Relaxed structures: P42/mnm ZnF2(101) on P63/mmc WS2(0001)

2 cells of ZnF2(101) on 6 of WS2(0001), with [10-1] along [1-100]; the film is strained by +1.5% and −2.6% in the plane and +0.6% along its normal. The learned potential PET-MAD placed the film on the substrate, for up to three pairs of terminations. DFT then relaxed up to 6 Å on each side of the interface, with the rest of the substrate held and the rest of the film rigid, and the same atoms of each slab alone.

The strained slab of P42/mnm ZnF2(101) alone (56 F and 28 Zn atoms), relaxed in r2SCAN+rVV10:
84
Lattice="0 5.4861 0 -9.5022 0 0 0 0 30.24" pbc="T T F"
F -6.428 1.343 6.554
F -1.676 1.343 6.554
F -5.844 4.085 6.553
F -1.093 4.085 6.554
Zn -5.082 0.17 7.33
Zn -0.33 0.171 7.33
Zn -7.188 2.914 7.333
Zn -2.437 2.914 7.332
F -8.802 1.835 7.986
F -4.051 1.834 7.986
F -8.22 4.578 7.988
F -3.468 4.578 7.986
F -5.825 0.286 9.196
F -1.073 0.286 9.197
F -6.449 3.031 9.198
F -1.697 3.031 9.197
Zn -4.918 1.95 9.876
Zn -0.166 1.95 9.876
Zn -7.357 4.695 9.878
Zn -2.606 4.694 9.877
F -8.202 0.858 10.654
F -3.45 0.858 10.653
F -8.825 3.6 10.652
F -4.073 3.6 10.651
F -5.834 2.006 11.726
F -1.083 2.006 11.726
F -6.443 4.751 11.729
F -1.692 4.751 11.729
Zn -7.328 0.909 12.503
Zn -2.577 0.909 12.503
Zn -4.95 3.651 12.5
Zn -0.199 3.651 12.5
F -8.21 2.552 13.278
F -3.458 2.552 13.278
F -8.817 5.292 13.276
F -4.066 5.292 13.276
F -6.443 0.96 14.347
F -1.692 0.96 14.347
F -5.834 3.702 14.344
F -1.083 3.702 14.344
Zn -7.328 2.604 15.122
Zn -2.577 2.604 15.122
Zn -4.95 5.346 15.118
Zn -0.199 5.346 15.118
F -8.817 1.502 15.895
F -4.066 1.502 15.895
F -8.21 4.248 15.896
F -3.458 4.248 15.896
F -6.443 2.656 16.965
F -1.692 2.656 16.965
F -5.834 5.397 16.963
F -1.083 5.397 16.963
Zn -4.95 1.556 17.737
Zn -0.199 1.556 17.737
Zn -7.328 4.3 17.74
Zn -2.577 4.3 17.74
F -8.21 0.457 18.514
F -3.458 0.457 18.514
F -8.817 3.197 18.513
F -4.066 3.197 18.513
F -5.825 1.604 19.587
F -1.074 1.604 19.587
F -6.45 4.349 19.589
F -1.699 4.349 19.589
Zn -7.294 0.514 20.365
Zn -2.543 0.514 20.365
Zn -4.983 3.256 20.363
Zn -0.232 3.256 20.363
F -8.201 2.179 21.042
F -3.45 2.179 21.042
F -8.826 4.92 21.042
F -4.075 4.92 21.042
F -6.431 0.633 22.254
F -1.68 0.633 22.254
F -5.845 3.373 22.253
F -1.094 3.373 22.253
Zn -7.462 2.302 22.908
Zn -2.711 2.302 22.908
Zn -4.816 5.042 22.907
Zn -0.065 5.042 22.907
F -8.806 1.129 23.684
F -4.054 1.129 23.684
F -8.224 3.873 23.687
F -3.473 3.873 23.687
